Relaxed surfaces of BiLi2Rh (F-43m)

Miller indices refer to the conventional cell with roughly a = 6.4 Å. A slab's termination, or an adsorbate's site, needn't be the most stable one. Unless it was free, the lattice is the bulk crystal's, which may come from another functional.

A (110) slab (4 Bi, 8 Li and 4 Rh atoms), relaxed in RPBE:
16
Lattice="4.6046 0 0 0 6.5119 0 0 0 21.3669" pbc="T T F"
Bi 0 0.129 6.863
Li 0 3.125 7.176
Li 2.302 5.121 7.456
Rh 2.302 1.417 7.615
Rh 0 4.999 9.227
Li 0 1.465 9.351
Bi 2.302 3.267 9.589
Li 2.302 0.013 9.794
Li 0 3.269 11.573
Bi 0 0.011 11.777
Li 2.302 4.721 12.016
Rh 2.302 1.744 12.14
Rh 0 4.673 13.752
Li 0 1.865 13.911
Li 2.302 6.381 14.191
Bi 2.302 3.385 14.504

A (110) slab with H added as an adsorbate (8 Bi, 1 H, 16 Li and 8 Rh atoms), relaxed in RPBE with the first 16 atoms held:
33
Lattice="4.6046 6.5119 0 -4.6046 6.5119 0 0 0 21.3669" pbc="T T F"
Bi 0 0.129 5.613
Bi 0 6.641 5.613
Li 0 3.125 5.926
Li 0 9.637 5.926
Li -2.302 5.121 6.206
Li 2.302 5.121 6.206
Rh -2.302 7.928 6.365
Rh 2.302 7.928 6.365
Rh 0 4.999 7.977
Rh 0 11.511 7.977
Li 0 1.465 8.101
Li 0 7.977 8.101
Bi -2.302 3.267 8.339
Bi 2.302 3.267 8.339
Li -2.302 6.525 8.544
Li 2.302 6.525 8.544
Li 0 9.753 10.255
Li 0 3.244 10.363
Bi 0 -0.001 10.492
Bi 0 6.492 10.524
Li -2.302 4.698 10.804
Li 2.302 4.698 10.804
Rh -2.259 8.27 10.918
Rh 2.259 8.27 10.918
Rh 0 4.68 12.525
Rh 0 11.176 12.58
Li 0 1.781 12.678
Li 0 8.26 12.73
Li -2.427 6.331 13.007
Li 2.427 6.331 13.007
Bi -2.268 3.328 13.292
Bi 2.268 3.328 13.292
H 0 12.53 13.493

A (110) slab with H added as an adsorbate (8 Bi, 1 H, 16 Li and 8 Rh atoms), relaxed in RPBE with the first 16 atoms held:
33
Lattice="4.6046 6.5119 0 -4.6046 6.5119 0 0 0 21.3669" pbc="T T F"
Bi 0 0.129 5.613
Bi 0 6.641 5.613
Li 0 3.125 5.926
Li 0 9.637 5.926
Li -2.302 5.121 6.206
Li 2.302 5.121 6.206
Rh -2.302 7.928 6.365
Rh 2.302 7.928 6.365
Rh 0 4.999 7.977
Rh 0 11.511 7.977
Li 0 1.465 8.101
Li 0 7.977 8.101
Bi -2.302 3.267 8.339
Bi 2.302 3.267 8.339
Li -2.302 6.525 8.544
Li 2.302 6.525 8.544
Li 0.001 3.245 10.321
Li -0.001 9.757 10.321
Bi -4.578 6.497 10.529
Bi -0.027 6.497 10.529
Li 2.302 4.697 10.725
Rh -2.302 8.25 10.789
Li -2.302 4.604 10.88
Rh 2.302 8.296 11.03
Rh -0.016 4.633 12.507
Rh 0.016 11.145 12.507
Li -0.194 1.891 12.699
H 2.302 7.984 12.653
Li 0.194 8.403 12.699
Li -2.302 6.544 12.811
Li 2.302 6.171 12.923
Bi 2.302 3.28 13.176
Bi -2.302 3.779 13.651

A (110) slab with OH added as an adsorbate (8 Bi, 1 H, 16 Li, 1 O and 8 Rh atoms), relaxed in RPBE with the first 16 atoms held:
34
Lattice="4.6046 6.5119 0 -4.6046 6.5119 0 0 0 21.3669" pbc="T T F"
Bi 0 0.129 5.613
Bi 0 6.641 5.613
Li 0 3.125 5.926
Li 0 9.637 5.926
Li -2.302 5.121 6.206
Li 2.302 5.121 6.206
Rh -2.302 7.928 6.365
Rh 2.302 7.928 6.365
Rh 0 4.999 7.977
Rh 0 11.511 7.977
Li 0 1.465 8.101
Li 0 7.977 8.101
Bi -2.302 3.267 8.339
Bi 2.302 3.267 8.339
Li -2.302 6.525 8.544
Li 2.302 6.525 8.544
Li -0.002 9.635 10.074
Li -0.002 3.249 10.506
Bi 0 6.514 10.465
Bi -0.003 0.039 10.58
Li -2.292 4.84 10.799
Li 2.289 4.835 10.798
Rh -2.227 8.286 10.919
Rh 2.222 8.292 10.92
Rh -0.001 10.703 12.158
Rh 0 4.899 12.605
Li -0.001 8.014 12.839
Li -0.004 1.864 12.94
Bi -2.249 3.406 13.213
Bi 2.247 3.401 13.211
Li -3.131 6.24 13.466
Li 3.116 6.24 13.46
O -0.01 0.534 14.266
H -0.01 0.864 15.175

A (110) slab with OH added as an adsorbate (8 Bi, 1 H, 16 Li, 1 O and 8 Rh atoms), relaxed in RPBE with the first 16 atoms held:
34
Lattice="4.6046 6.5119 0 -4.6046 6.5119 0 0 0 21.3669" pbc="T T F"
Bi 0 0.129 5.613
Bi 0 6.641 5.613
Li 0 3.125 5.926
Li 0 9.637 5.926
Li -2.302 5.121 6.206
Li 2.302 5.121 6.206
Rh -2.302 7.928 6.365
Rh 2.302 7.928 6.365
Rh 0 4.999 7.977
Rh 0 11.511 7.977
Li 0 1.465 8.101
Li 0 7.977 8.101
Bi -2.302 3.267 8.339
Bi 2.302 3.267 8.339
Li -2.302 6.525 8.544
Li 2.302 6.525 8.544
Li -0.001 9.709 10.124
Bi -0.005 6.473 10.447
Bi -0.005 0.064 10.585
Li -0.008 3.116 10.733
Li -2.308 4.862 10.797
Li 2.29 4.856 10.795
Rh -2.19 8.228 10.834
Rh 2.178 8.224 10.832
Rh -0.015 10.793 12.246
Rh -0.013 4.929 12.637
Li -0.012 8.061 12.777
Bi -2.216 3.341 13.115
Bi 2.187 3.34 13.119
Li -3.211 6.469 13.345
Li 3.169 6.474 13.332
O -0.025 0.485 14.555
Li -0.018 2.302 14.593
H -0.033 12.916 15.32

A (110) slab (8 Bi, 16 Li and 8 Rh atoms), relaxed in RPBE with the first 16 atoms held:
32
Lattice="4.6046 6.5119 0 -4.6046 6.5119 0 0 0 21.3669" pbc="T T F"
Bi 0 0.129 5.613
Bi 0 6.641 5.613
Li 0 3.125 5.926
Li 0 9.637 5.926
Li -2.302 5.121 6.206
Li 2.302 5.121 6.206
Rh -2.302 7.928 6.365
Rh 2.302 7.928 6.365
Rh 0 4.999 7.977
Rh 0 11.511 7.977
Li 0 1.465 8.101
Li 0 7.977 8.101
Bi -2.302 3.267 8.339
Bi 2.302 3.267 8.339
Li -2.302 6.525 8.544
Li 2.302 6.525 8.544
Li 0 9.763 10.202
Bi 0 6.518 10.429
Bi 0 0.036 10.64
Li 0 3.029 10.707
Li -2.276 4.721 10.764
Li 2.278 4.721 10.764
Rh -2.185 8.249 10.841
Rh 2.186 8.249 10.841
Rh 0.001 10.882 12.38
Rh 0.001 4.908 12.543
Li 0.001 8.118 12.768
Li -2.614 6.366 12.938
Li 2.615 6.367 12.938
Bi -2.183 3.277 13.193
Bi 2.185 3.277 13.193
Li 0.001 4.123 14.921
